Relaxed structures: GaTe

A uniaxial stress strained GaTe along [001]. Positive strain is tensile. The atoms and the rest of the lattice relaxed, so that the only stress is the imposed one.

GaTe (Fm-3m), relaxed in OFR2 (VASP):
{"group": "Fm-3m", "cell": {"a": 5.791}, "sites": [["Ga", "4a", 0, 0, 0], ["Te", "4b", 0, 0, 0.5]]}

GaTe (Fm-3m), relaxed in rSCAN (GPAW):
{"group": "Fm-3m", "cell": {"a": 5.848}, "sites": [["Ga", "4a", 0, 0, 0], ["Te", "4b", 0, 0, 0.5]]}

GaTe (Fm-3m), relaxed in vdW-DF-cx (SIESTA):
{"group": "Fm-3m", "cell": {"a": 5.901}, "sites": [["Ga", "4a", 0, 0, 0], ["Te", "4b", 0, 0, 0.5]]}

GaTe (Fm-3m), -0.75% uniaxial strain along [001], relaxed in r2SCAN (our DFT code):
{"group": "I4/mmm", "cell": {"a": 4.154, "c": 5.816}, "sites": [["Ga", "2a", 0, 0, 0], ["Te", "2b", 0, 0, 0.5]]}

GaTe (Fm-3m), -0.75% uniaxial strain along [001], relaxed in PBEsol (VASP):
{"group": "I4/mmm", "cell": {"a": 4.111, "c": 5.758}, "sites": [["Ga", "2a", 0, 0, 0], ["Te", "2b", 0, 0, 0.5]]}

GaTe (Fm-3m), -0.75% uniaxial strain along [001], relaxed in LDA (our DFT code):
{"group": "I4/mmm", "cell": {"a": 4.075, "c": 5.707}, "sites": [["Ga", "2a", 0, 0, 0], ["Te", "2b", 0, 0, 0.5]]}

GaTe (Fm-3m), -0.75% uniaxial strain along [001], relaxed in OFR2 (VASP):
{"group": "I4/mmm", "cell": {"a": 4.104, "c": 5.747}, "sites": [["Ga", "2a", 0, 0, 0], ["Te", "2b", 0, 0, 0.5]]}

GaTe (Fm-3m), -0.75% uniaxial strain along [001], relaxed in rSCAN (GPAW):
{"group": "I4/mmm", "cell": {"a": 4.145, "c": 5.804}, "sites": [["Ga", "2a", 0, 0, 0], ["Te", "2b", 0, 0, 0.5]]}

GaTe (Fm-3m), -0.75% uniaxial strain along [001], relaxed in HSE06 (our DFT code):
{"group": "I4/mmm", "cell": {"a": 4.161, "c": 5.814}, "sites": [["Ga", "2a", 0, 0, 0], ["Te", "2b", 0, 0, 0.5]]}

GaTe (Fm-3m), -0.75% uniaxial strain along [001], relaxed in vdW-DF-cx (SIESTA):
{"group": "I4/mmm", "cell": {"a": 4.179, "c": 5.858}, "sites": [["Ga", "2a", 0, 0, 0], ["Te", "2b", 0, 0, 0.5]]}

GaTe (Fm-3m), +0.75% uniaxial strain along [001], relaxed in r2SCAN (our DFT code):
{"group": "I4/mmm", "cell": {"a": 4.134, "c": 5.904}, "sites": [["Ga", "2a", 0, 0, 0], ["Te", "2b", 0, 0, 0.5]]}

GaTe (Fm-3m), +0.75% uniaxial strain along [001], relaxed in PBEsol (VASP):
{"group": "I4/mmm", "cell": {"a": 4.093, "c": 5.845}, "sites": [["Ga", "2a", 0, 0, 0], ["Te", "2b", 0, 0, 0.5]]}

GaTe (Fm-3m), +0.75% uniaxial strain along [001], relaxed in LDA (our DFT code):
{"group": "I4/mmm", "cell": {"a": 4.057, "c": 5.793}, "sites": [["Ga", "2a", 0, 0, 0], ["Te", "2b", 0, 0, 0.5]]}

GaTe (Fm-3m), +0.75% uniaxial strain along [001], relaxed in OFR2 (VASP):
{"group": "I4/mmm", "cell": {"a": 4.086, "c": 5.834}, "sites": [["Ga", "2a", 0, 0, 0], ["Te", "2b", 0, 0, 0.5]]}

GaTe (Fm-3m), +0.75% uniaxial strain along [001], relaxed in rSCAN (GPAW):
{"group": "I4/mmm", "cell": {"a": 4.125, "c": 5.891}, "sites": [["Ga", "2a", 0, 0, 0], ["Te", "2b", 0, 0, 0.5]]}

GaTe (Fm-3m), +0.75% uniaxial strain along [001], relaxed in HSE06 (our DFT code):
{"group": "I4/mmm", "cell": {"a": 4.123, "c": 5.902}, "sites": [["Ga", "2a", 0, 0, 0], ["Te", "2b", 0, 0, 0.5]]}

GaTe (Fm-3m), +0.75% uniaxial strain along [001], relaxed in vdW-DF-cx (SIESTA):
{"group": "I4/mmm", "cell": {"a": 4.167, "c": 5.946}, "sites": [["Ga", "2a", 0, 0, 0], ["Te", "2b", 0, 0, 0.5]]}

GaTe (Fm-3m), +1.5% uniaxial strain along [001], relaxed in r2SCAN (our DFT code):
{"group": "I4/mmm", "cell": {"a": 4.127, "c": 5.948}, "sites": [["Ga", "2a", 0, 0, 0], ["Te", "2b", 0, 0, 0.5]]}

GaTe (Fm-3m), +1.5% uniaxial strain along [001], relaxed in PBEsol (VASP):
{"group": "I4/mmm", "cell": {"a": 4.087, "c": 5.888}, "sites": [["Ga", "2a", 0, 0, 0], ["Te", "2b", 0, 0, 0.5]]}

GaTe (Fm-3m), +1.5% uniaxial strain along [001], relaxed in LDA (our DFT code):
{"group": "I4/mmm", "cell": {"a": 4.05, "c": 5.836}, "sites": [["Ga", "2a", 0, 0, 0], ["Te", "2b", 0, 0, 0.5]]}

GaTe (Fm-3m), +1.5% uniaxial strain along [001], relaxed in OFR2 (VASP):
{"group": "I4/mmm", "cell": {"a": 4.08, "c": 5.877}, "sites": [["Ga", "2a", 0, 0, 0], ["Te", "2b", 0, 0, 0.5]]}

GaTe (Fm-3m), +1.5% uniaxial strain along [001], relaxed in rSCAN (GPAW):
{"group": "I4/mmm", "cell": {"a": 4.118, "c": 5.935}, "sites": [["Ga", "2a", 0, 0, 0], ["Te", "2b", 0, 0, 0.5]]}

GaTe (Fm-3m), +1.5% uniaxial strain along [001], relaxed in HSE06 (our DFT code):
{"group": "I4/mmm", "cell": {"a": 4.102, "c": 5.946}, "sites": [["Ga", "2a", 0, 0, 0], ["Te", "2b", 0, 0, 0.5]]}

GaTe (Fm-3m), +1.5% uniaxial strain along [001], relaxed in vdW-DF-cx (SIESTA):
{"group": "I4/mmm", "cell": {"a": 4.16, "c": 5.99}, "sites": [["Ga", "2a", 0, 0, 0], ["Te", "2b", 0, 0, 0.5]]}

GaTe (Fm-3m), +1.5% uniaxial strain along [001], other dimensions held, relaxed in r2SCAN (our DFT code):
{"group": "I4/mmm", "cell": {"a": 4.144, "c": 5.948}, "sites": [["Ga", "2a", 0, 0, 0], ["Te", "2b", 0, 0, 0.5]]}

GaTe (Fm-3m), +1.5% uniaxial strain along [001], other dimensions held, relaxed in PBEsol (VASP):
{"group": "I4/mmm", "cell": {"a": 4.102, "c": 5.888}, "sites": [["Ga", "2a", 0, 0, 0], ["Te", "2b", 0, 0, 0.5]]}

GaTe (Fm-3m), +1.5% uniaxial strain along [001], other dimensions held, relaxed in LDA (our DFT code):
{"group": "I4/mmm", "cell": {"a": 4.066, "c": 5.836}, "sites": [["Ga", "2a", 0, 0, 0], ["Te", "2b", 0, 0, 0.5]]}

GaTe (Fm-3m), +1.5% uniaxial strain along [001], other dimensions held, relaxed in OFR2 (VASP):
{"group": "I4/mmm", "cell": {"a": 4.095, "c": 5.877}, "sites": [["Ga", "2a", 0, 0, 0], ["Te", "2b", 0, 0, 0.5]]}

GaTe (Fm-3m), +1.5% uniaxial strain along [001], other dimensions held, relaxed in rSCAN (GPAW):
{"group": "I4/mmm", "cell": {"a": 4.135, "c": 5.935}, "sites": [["Ga", "2a", 0, 0, 0], ["Te", "2b", 0, 0, 0.5]]}

GaTe (Fm-3m), +1.5% uniaxial strain along [001], other dimensions held, relaxed in HSE06 (our DFT code):
{"group": "I4/mmm", "cell": {"a": 4.143, "c": 5.946}, "sites": [["Ga", "2a", 0, 0, 0], ["Te", "2b", 0, 0, 0.5]]}

GaTe (Fm-3m), +1.5% uniaxial strain along [001], other dimensions held, relaxed in vdW-DF-cx (SIESTA):
{"group": "I4/mmm", "cell": {"a": 4.173, "c": 5.99}, "sites": [["Ga", "2a", 0, 0, 0], ["Te", "2b", 0, 0, 0.5]]}
